Relaxed surfaces of Ru2CuBr6 (Cm)

Miller indices refer to the conventional cell with roughly a = 6.5 Å, b = 11.1 Å, c = 6.5 Å, beta = 111.0°. A slab's termination, or an adsorbate's site, needn't be the most stable one. Unless it was free, the lattice is the bulk crystal's, which may come from another functional.

A (001) slab (12 Br, 2 Cu and 4 Ru atoms, net moment 2 μB), relaxed in r2SCAN with the first 9 atoms held:
18
Lattice="6.503 0 0 -3.2515 5.568 0 0 0 23.8352" pbc="T T F"
Br 2.356 0 6.468
Br -1.161 1.998 6.494
Br 2.091 3.57 6.494
Cu 0.038 0 6.827
Ru 3.252 1.865 7.959
Ru 0.001 3.703 7.959
Br 1.145 1.95 9.3
Br -2.106 3.618 9.3
Br 4.253 0 9.375
Cu 4.226 0 11.982
Br 0.066 0 12.485
Br 3.055 2.01 12.508
Br -0.196 3.558 12.508
Ru 0.98 1.858 13.988
Ru 4.232 3.71 13.988
Br -1.108 1.978 15.345
Br 2.143 3.59 15.345
Br 1.917 0 15.356

A (001) slab with H added as an adsorbate (12 Br, 2 Cu, 1 H and 4 Ru atoms, net moment 0.9 μB), relaxed in r2SCAN with the first 9 atoms held:
19
Lattice="-3.2515 5.568 0 -3.2515 -5.568 0 0 0 23.8352" pbc="T T F"
Br -4.412 -3.57 6.494
Br -4.147 0 6.468
Br -4.412 3.57 6.494
Cu -6.465 0 6.827
Ru -3.251 -1.865 7.959
Ru -3.251 1.865 7.959
Br -5.358 -1.95 9.3
Br -5.358 1.95 9.3
Br -2.25 0 9.375
Cu -2.287 -0.014 11.963
Br -3.431 -2.048 12.491
Br -6.438 0.021 12.472
Br -3.49 1.987 12.492
Ru -2.279 3.698 13.891
Ru -2.283 -3.724 14.072
Br -1.107 -1.835 15.267
Br -4.463 -0.098 15.277
Br -1.258 1.897 15.271
H -2.287 -3.722 15.612

A (001) slab with H added as an adsorbate (12 Br, 2 Cu, 1 H and 4 Ru atoms, net moment 0.9 μB), relaxed in r2SCAN with the first 9 atoms held:
19
Lattice="-3.2515 5.568 0 -3.2515 -5.568 0 0 0 23.8352" pbc="T T F"
Br -4.412 -3.57 6.494
Br -4.147 0 6.468
Br -4.412 3.57 6.494
Cu -6.465 0 6.827
Ru -3.251 -1.865 7.959
Ru -3.251 1.865 7.959
Br -5.358 -1.95 9.3
Br -5.358 1.95 9.3
Br -2.25 0 9.375
Cu -2.315 0.01 11.948
Br -3.476 2.049 12.439
Br -3.475 -2.01 12.511
Br -6.473 0.002 12.539
Ru -2.269 -3.675 13.976
Ru -2.292 3.684 14.035
H -2.816 2.356 14.633
Br -1.197 -1.835 15.345
Br -4.579 0.029 15.394
Br -4.208 -3.469 15.508

A (001) slab with CO added as an adsorbate (12 Br, 1 C, 2 Cu, 1 O and 4 Ru atoms, net moment 2 μB), relaxed in r2SCAN with the first 9 atoms held:
20
Lattice="-3.2515 5.568 0 -3.2515 -5.568 0 0 0 23.8352" pbc="T T F"
Br -4.386 -3.592 6.002
Br -4.611 0 5.984
Br -4.386 3.592 6.002
Ru -2.295 -3.712 7.358
Ru -2.295 3.712 7.358
Br -3.473 -2.014 8.835
Br -3.473 2.014 8.835
Br -6.449 0 8.871
Cu -2.295 0 9.375
Br -5.349 -1.955 12.034
Br -2.254 0 11.966
Br -5.349 1.955 12.035
Ru -3.249 -1.867 13.361
Ru -3.249 1.866 13.361
Br -4.409 -3.571 14.847
Br -4.409 3.57 14.848
Br -4.155 0 14.865
Cu -6.478 0 15.651
C -6.489 0.001 17.473
O -6.497 0 18.607
